Relaxed structures: Im-3m K(110) on P4/mbm Nb3Si2(100)

6 cells of K(110) on 5 of Nb3Si2(100), with [1-10] along [01-1]; the film is strained by +1.6% and −3.1% in the plane and +1.0% along its normal. The learned potential PET-MAD placed the film on the substrate, for up to three pairs of terminations. DFT then relaxed up to 6 Å on each side of the interface, with the rest of the substrate held and the rest of the film rigid, and the same atoms of each slab alone.

The interface (K24Nb60Si40), relaxed in r2SCAN+rVV10:
124
Lattice="3.4974 6.7197 0 -13.9897 6.7197 0 0 0 40.32" pbc="T T F"
Nb -10.493 6.678 7.204
Nb -6.995 6.678 7.204
Nb -3.498 6.678 7.204
Nb -0.001 6.678 7.204
Nb -10.493 13.398 7.204
Si -3.496 2.564 7.639
Si 0.001 2.564 7.639
Si -10.491 9.284 7.639
Si -6.994 9.284 7.639
Si -3.496 9.284 7.639
Nb -8.742 4.481 8.296
Nb -5.245 4.481 8.296
Nb -1.747 4.481 8.296
Nb 1.75 4.481 8.296
Nb -8.742 11.201 8.296
Nb -1.748 1.118 9.076
Nb -12.24 7.837 9.076
Nb -8.743 7.837 9.076
Nb -5.245 7.837 9.076
Nb -1.748 7.837 9.076
Si -10.491 5.838 9.555
Si -6.994 5.838 9.555
Si -3.496 5.838 9.555
Si 0.001 5.838 9.555
Si -10.491 12.557 9.555
Nb -3.499 3.339 10.3
Nb -0.002 3.339 10.3
Nb -10.494 10.059 10.3
Nb -6.997 10.059 10.3
Nb -3.499 10.059 10.3
Si 0 0.865 11.164
Si -10.492 7.585 11.164
Si -6.995 7.585 11.164
Si -3.497 7.585 11.164
Si 0 7.585 11.164
Nb -8.743 5.6 11.518
Nb -5.246 5.6 11.518
Nb -1.748 5.6 11.518
Nb 1.749 5.6 11.518
Nb -8.743 12.319 11.518
Nb -1.749 2.206 12.517
Nb -12.241 8.926 12.517
Nb -8.744 8.926 12.517
Nb -5.246 8.926 12.517
Nb -1.749 8.926 12.517
Si -6.995 4.215 12.816
Si -3.497 4.215 12.816
Si 0 4.215 12.816
Si -10.492 10.934 12.816
Si -6.995 10.934 12.816
Nb 0 0 13.671
Nb -10.492 6.72 13.671
Nb -6.995 6.72 13.671
Nb -3.497 6.72 13.671
Nb 0 6.72 13.671
Si -3.5 2.511 14.53
Si 0 2.511 14.524
Si -10.491 9.232 14.53
Si -6.995 9.233 14.535
Si -3.5 9.229 14.531
Nb -8.746 4.527 14.812
Nb -5.249 4.526 14.815
Nb -1.754 4.526 14.81
Nb 1.745 4.529 14.808
Nb -8.747 11.248 14.809
Nb -1.754 1.13 15.836
Nb -8.747 7.848 15.845
Nb -5.252 7.848 15.847
Nb -1.756 7.848 15.842
Nb -12.244 7.851 15.834
Si -10.491 5.893 16.194
Si -6.992 5.89 16.203
Si -3.498 5.887 16.207
Si -0.003 5.888 16.197
Si -10.491 12.617 16.191
Nb -3.493 3.352 17.034
Nb -0.01 3.355 17.019
Nb -10.492 10.087 17.033
Nb -7.002 10.081 17.048
Nb -3.505 10.072 17.031
Si 0.002 0.788 18.037
Si -10.489 7.501 18.037
Si -3.512 7.516 18.029
Si 0.023 7.499 18.028
Nb -8.744 5.525 18.103
Nb -5.245 5.544 18.128
Nb 1.759 5.542 18.099
Nb -1.737 5.555 18.128
Si -7.011 7.497 18.054
Nb -8.741 12.268 18.093
Nb -12.234 9.143 18.936
Nb -1.742 2.388 19.004
Nb -8.76 9.126 18.977
Nb -5.276 9.119 18.993
Nb -1.727 9.084 18.961
Si -6.968 4.169 19.593
Si -3.484 4.198 19.593
Si -0.008 4.193 19.581
Si -10.496 10.972 19.625
Si -7.011 10.962 19.644
K -3.643 6.949 21.45
K -12.428 7.041 21.412
K 0.912 6.598 21.524
K -8.237 6.374 21.553
K -5.112 3.501 22.412
K -8.877 10.187 22.449
K -0.856 3.154 24.316
K -5.744 9.775 25.302
K -10.235 7.433 25.774
K -1.343 7.457 25.848
K -10.903 12.151 25.817
K -5.502 5.528 26.003
K -3.2 4.162 29.464
K -7.863 6.402 29.464
K 0.88 6.402 29.464
K -12.526 8.642 29.464
K -3.783 8.642 29.464
K -8.446 10.882 29.464
K -0.867 3.041 33.244
K -5.53 5.28 33.244
K -10.193 7.52 33.244
K -1.45 7.52 33.244
K -6.113 9.76 33.244
K -10.776 12 33.244

The strained slab of Im-3m K(110) alone (K24), relaxed in r2SCAN+rVV10:
24
Lattice="3.4974 6.7197 0 -13.9897 6.7197 0 0 0 25.6" pbc="T T F"
K -3.352 3.765 7.211
K -8.018 6.047 7.187
K 0.736 6.02 7.164
K -12.697 8.268 7.205
K -3.94 8.28 7.181
K -8.602 10.526 7.158
K -0.897 2.996 10.947
K -5.567 5.245 10.935
K -10.234 7.487 10.937
K -1.471 7.482 10.924
K -6.162 9.723 10.922
K -10.804 11.963 10.92
K -3.236 4.138 14.663
K -7.899 6.378 14.663
K 0.845 6.378 14.663
K -12.562 8.618 14.663
K -3.819 8.618 14.663
K -8.482 10.858 14.663
K -0.903 3.017 18.442
K -5.566 5.257 18.442
K -10.229 7.497 18.442
K -1.486 7.497 18.442
K -6.149 9.737 18.442
K -10.812 11.977 18.442

The interface (K24Nb60Si40), relaxed in r2SCAN+rVV10:
124
Lattice="3.4974 6.7197 0 -13.9897 6.7197 0 0 0 40.32" pbc="T T F"
Si -3.495 2.486 7.065
Si 0.002 2.486 7.065
Si -10.49 9.206 7.065
Si -6.993 9.206 7.065
Si -3.495 9.206 7.065
Nb -8.742 4.305 7.619
Nb -5.245 4.305 7.619
Nb -1.747 4.305 7.619
Nb 1.75 4.305 7.619
Nb -8.742 11.025 7.619
Nb -1.749 1.18 8.512
Nb -12.241 7.9 8.512
Nb -8.744 7.9 8.512
Nb -5.246 7.9 8.512
Nb -1.749 7.9 8.512
Si -10.491 5.9 8.633
Si -6.993 5.9 8.633
Si -3.496 5.9 8.633
Si 0.002 5.9 8.633
Si -10.491 12.62 8.633
Nb -6.993 3.363 9.623
Nb -3.496 3.364 9.623
Nb 0.002 3.363 9.623
Nb -10.491 10.083 9.623
Nb -6.993 10.083 9.623
Si -0.001 0.83 10.437
Si -10.493 7.55 10.437
Si -6.996 7.55 10.437
Si -3.499 7.55 10.437
Si -0.001 7.55 10.437
Nb -8.744 5.587 10.79
Nb -5.246 5.587 10.79
Nb -1.749 5.587 10.79
Nb 1.748 5.587 10.79
Nb -8.744 12.307 10.79
Nb -1.749 2.194 11.82
Nb -12.241 8.914 11.82
Nb -8.744 8.914 11.82
Nb -5.247 8.914 11.82
Nb -1.749 8.914 11.82
Si -6.995 4.215 12.1
Si -3.497 4.215 12.1
Si 0 4.215 12.1
Si -10.492 10.934 12.1
Si -6.995 10.934 12.1
Nb 0 0 12.955
Nb -10.492 6.72 12.955
Nb -6.995 6.72 12.955
Nb -3.497 6.72 12.955
Nb 0 6.72 12.955
Si -3.497 2.505 13.81
Si 0 2.505 13.81
Si -10.492 9.225 13.81
Si -6.995 9.225 13.81
Si -3.497 9.225 13.81
Nb -8.744 4.514 14.109
Nb -5.246 4.514 14.109
Nb -1.749 4.514 14.109
Nb 1.749 4.514 14.109
Nb -8.744 11.233 14.109
Nb -1.744 1.137 15.134
Nb -8.737 7.85 15.127
Nb -1.751 7.846 15.138
Nb -12.238 7.857 15.124
Nb -5.251 7.852 15.144
Si -10.487 5.858 15.445
Si -6.985 5.859 15.478
Si -3.514 5.86 15.474
Si 0.018 5.86 15.465
Si -10.497 12.596 15.465
Nb -10.5 10.11 16.325
Nb -3.496 3.366 16.355
Nb 0.004 3.37 16.361
Nb -6.976 10.077 16.359
Nb -3.508 10.083 16.372
Si -10.5 7.571 17.119
Si 0.008 0.858 17.171
Si -6.97 7.555 17.189
Si -3.551 7.557 17.189
Si 0.041 7.566 17.154
Nb -1.743 5.591 17.45
Nb -8.735 12.323 17.433
Nb -5.254 5.547 17.47
Nb -8.762 5.591 17.46
Nb 1.767 5.586 17.457
Nb -8.772 8.998 18.283
Nb -1.748 8.971 18.309
Nb -1.719 2.24 18.375
Nb -12.196 9.001 18.357
Nb -5.271 8.992 18.411
Si -7.016 4.24 19.033
Si -3.495 4.187 19.016
Si 0.012 4.241 18.972
Si -7.047 10.949 18.998
Si -10.461 10.993 18.97
Nb -2.97 6.724 19.59
Nb -13.425 6.812 19.57
Nb -10.418 6.788 19.615
Nb -7.588 6.8 19.581
Nb -0.371 6.828 19.593
K 1.818 5.062 21.682
K -1.545 3.334 21.764
K -9.129 9.524 21.786
K -5.344 2.663 21.898
K -5.526 10.918 21.887
K -5.249 6.458 22.129
K 0.619 7.211 25.363
K 1.329 2.667 25.548
K -7.994 7.266 25.47
K -8.597 11.872 25.455
K -3.253 5.019 25.721
K -3.915 9.524 25.848
K -0.999 3.894 29.33
K -5.662 6.134 29.33
K 3.081 6.134 29.33
K -10.326 8.374 29.33
K -1.582 8.374 29.33
K -6.245 10.614 29.33
K 1.334 2.773 33.11
K -3.329 5.013 33.11
K -7.993 7.253 33.11
K 0.751 7.253 33.11
K -3.912 9.493 33.11
K -8.576 11.732 33.11

The interface (K24Nb60Si40), relaxed in r2SCAN+rVV10:
124
Lattice="3.4974 6.7197 0 -13.9897 6.7197 0 0 0 40.32" pbc="T T F"
Nb -1.749 1.27 7.204
Si -10.494 5.93 7.243
Si -6.996 5.93 7.243
Si -3.499 5.93 7.243
Si -0.001 5.93 7.243
Nb -12.242 7.99 7.204
Nb -8.744 7.99 7.204
Nb -5.247 7.99 7.204
Nb -1.749 7.99 7.204
Si -10.494 12.65 7.243
Nb -6.997 3.372 8.104
Nb -3.499 3.372 8.104
Nb -0.002 3.372 8.104
Nb -10.494 10.092 8.104
Nb -6.997 10.092 8.104
Si -0.001 0.862 9.006
Si -10.493 7.582 9.006
Si -6.996 7.582 9.006
Si -3.499 7.582 9.006
Si -0.001 7.582 9.006
Nb -8.744 5.603 9.335
Nb -5.246 5.603 9.335
Nb -1.749 5.603 9.335
Nb 1.749 5.603 9.335
Nb -8.744 12.323 9.335
Nb -1.749 2.197 10.352
Nb -12.242 8.917 10.352
Nb -8.744 8.917 10.352
Nb -5.247 8.917 10.352
Nb -1.749 8.917 10.352
Si -6.996 4.182 10.609
Si -3.498 4.182 10.609
Si -0.001 4.182 10.609
Si -10.493 10.902 10.609
Si -6.996 10.902 10.609
Nb -10.494 6.71 11.484
Nb -6.997 6.71 11.484
Nb -3.499 6.71 11.484
Nb -0.002 6.71 11.484
Nb -10.494 13.43 11.484
Si -3.497 2.505 12.325
Si 0 2.505 12.325
Si -10.492 9.225 12.325
Si -6.995 9.225 12.325
Si -3.497 9.225 12.325
Nb -8.744 4.514 12.624
Nb -5.246 4.514 12.624
Nb -1.749 4.514 12.624
Nb 1.749 4.514 12.624
Nb -8.744 11.233 12.624
Nb -1.749 1.154 13.676
Nb -12.241 7.874 13.676
Nb -8.744 7.874 13.676
Nb -5.246 7.874 13.676
Nb -1.749 7.874 13.676
Si -10.492 5.865 13.975
Si -6.995 5.865 13.975
Si -3.497 5.865 13.975
Si 0 5.865 13.975
Si -10.492 12.585 13.975
Nb -3.496 3.349 14.834
Nb -0.001 3.351 14.827
Nb -10.489 10.076 14.831
Nb -6.992 10.067 14.831
Nb -3.499 10.068 14.836
Si 0.003 0.832 15.711
Si -10.487 7.547 15.701
Si -6.99 7.548 15.715
Si -3.498 7.547 15.716
Si 0.006 7.55 15.711
Nb -8.74 5.559 15.966
Nb -5.244 5.557 15.975
Nb -1.746 5.561 15.966
Nb 1.755 5.568 15.969
Nb -8.739 12.286 15.969
Nb -1.743 2.239 16.999
Nb -12.231 8.973 16.962
Nb -8.752 8.968 16.971
Nb -5.247 8.95 17.015
Nb -1.747 8.954 16.988
Si -7 4.203 17.326
Si -3.492 4.204 17.326
Si 0.005 4.217 17.31
Si -10.489 10.94 17.331
Si -6.992 10.928 17.317
Nb -13.969 6.731 18.24
Nb -10.486 6.717 18.218
Nb -7.016 6.722 18.244
Nb -3.482 6.72 18.245
Nb 0.005 6.72 18.232
Si -3.536 2.54 19.127
Si 0.079 2.57 19.062
Nb -8.748 4.644 19.1
Nb -1.745 4.633 19.092
Nb -5.252 4.695 19.069
Nb 1.735 4.693 19.093
Si -10.515 9.269 19.101
Si -7.081 9.281 19.084
Si -3.441 9.267 19.124
Nb -8.738 11.407 19.088
K -1.618 7.102 21.526
K -5.469 8.076 21.531
K -1.325 1.267 21.554
K -9.589 7.07 21.622
K -5.06 4.071 22.297
K -10.367 10.903 22.254
K 0.67 4.79 25.419
K -7.896 4.777 25.563
K -12.467 7.083 25.639
K -3.729 7.029 25.784
K -8.277 9.22 25.809
K -3.153 2.445 25.887
K -0.791 1.491 29.47
K -5.454 3.731 29.47
K -10.117 5.971 29.47
K -1.374 5.971 29.47
K -6.037 8.211 29.47
K -10.7 10.451 29.47
K -3.121 2.61 33.249
K -7.784 4.85 33.249
K 0.959 4.85 33.249
K -12.448 7.09 33.249
K -3.704 7.09 33.249
K -8.367 9.329 33.249
